Relaxed structures from a DFT study of gaseous ClCO; name: chloroformyl radical

They can include metastable forms and fragments. An ion may have rearranged or come apart. Learned potentials proposed many of the starting structures.

The neutral form of COCl (1 C, 1 Cl and 1 O atoms, doublet), relaxed in ωB97X-D3(BJ):
3
pbc="F F F"
C 0.023 0.387 0.253
O -1.071 0.2 0.579
Cl 1.048 -0.587 -0.832

The cation of COCl (1 C, 1 Cl and 1 O atoms, charge +1, singlet), relaxed in ωB97X-D3(BJ):
3
pbc="F F F"
C 0.105 0.098 0.04
O 0.89 0.838 0.336
Cl -0.995 -0.936 -0.376

The anion of COCl (1 C, 1 Cl and 1 O atoms, charge -1, singlet), relaxed in ωB97X-D3(BJ):
3
pbc="F F F"
C -0.241 0.813 0.573
O -1.189 0.2 0.649
Cl 1.431 -1.013 -1.222
